Relaxed structures: R-3m KNdS2(0001) on R-3m Sb2Te2Se(0001)

2 cells of KNdS2(0001) on 2 of Sb2Te2Se(0001), with [11-20] along [1-210]; the film is strained by +0.7% and +0.7% in the plane and −0.6% along its normal. The learned potential PET-MAD placed the film on the substrate, for up to three pairs of terminations. DFT then relaxed up to 6 Å on each side of the interface, with the rest of the substrate held and the rest of the film rigid, and the same atoms of each slab alone.

The interface (6 K, 6 Nd, 12 S, 12 Sb, 6 Se and 12 Te atoms), relaxed in r2SCAN+rVV10:
54
Lattice="4.1991 0 0 0 7.273 0 0 0 64.8" pbc="T T F"
Te 2.104 3.635 6.687
Te 0.005 7.272 6.687
Sb 2.103 1.214 8.41
Sb 0.004 4.85 8.41
Se 0.006 2.427 10.207
Se 2.105 6.063 10.207
Sb 0 0 12.001
Sb 2.1 3.636 12.001
Te 2.1 1.212 13.735
Te 0 4.849 13.735
Te 0 2.424 16.844
Te 2.1 6.061 16.844
Sb 0 0 18.578
Sb 2.1 3.636 18.578
Se 2.1 1.212 20.36
Se 0 4.849 20.36
Sb 0 2.424 22.141
Sb 2.1 6.061 22.141
Te 0 0 23.875
Te 2.1 3.636 23.875
Te 2.1 1.212 26.984
Te 0 4.849 26.984
Sb 0 2.424 28.719
Sb 2.1 6.061 28.719
Se 4.198 0.003 30.518
Se 2.098 3.63 30.53
Sb 2.097 1.215 32.289
Sb 4.196 4.802 32.302
Te 2.095 6.065 34.019
Te 4.197 2.399 34.057
K 4.174 4.93 36.865
S 4.171 2.56 38.724
S 2.073 6.143 38.677
Nd 4.171 0.134 40.166
Nd 2.072 3.728 40.242
S 2.072 1.297 41.736
S 4.171 4.983 41.75
K 4.17 2.534 43.831
K 2.071 6.17 43.831
S 4.17 0.111 45.933
S 2.07 3.747 45.933
Nd 2.071 1.322 47.454
Nd 4.171 4.959 47.454
S 4.171 2.534 48.977
S 2.071 6.171 48.977
K 4.17 0.11 51.077
K 2.071 3.746 51.077
S 2.07 1.35 53.15
S 4.17 4.929 53.146
Nd 2.072 6.188 54.681
Nd 4.17 2.515 54.767
S 4.173 0.084 56.263
S 2.071 3.775 56.333
K 4.173 4.99 58.094

The strained slab of R-3m KNdS2(0001) alone (6 K, 6 Nd and 12 S atoms), relaxed in r2SCAN+rVV10:
24
Lattice="4.1991 0 0 0 7.273 0 0 0 34.56" pbc="T T F"
K 4.166 4.918 6.723
S 4.166 2.56 8.534
S 2.066 6.142 8.467
Nd 4.166 0.136 9.984
Nd 2.066 3.725 10.066
S 2.066 1.294 11.543
S 4.165 4.989 11.557
K 4.164 2.535 13.658
K 2.064 6.172 13.658
S 4.163 0.112 15.76
S 2.063 3.749 15.76
Nd 2.065 1.324 17.281
Nd 4.164 4.96 17.281
S 4.164 2.535 18.804
S 2.065 6.172 18.804
K 4.164 0.111 20.903
K 2.064 3.748 20.903
S 2.064 1.351 22.976
S 4.164 4.93 22.973
Nd 2.065 6.189 24.508
Nd 4.164 2.517 24.593
S 4.167 0.085 26.089
S 2.065 3.776 26.16
K 4.166 4.991 27.921
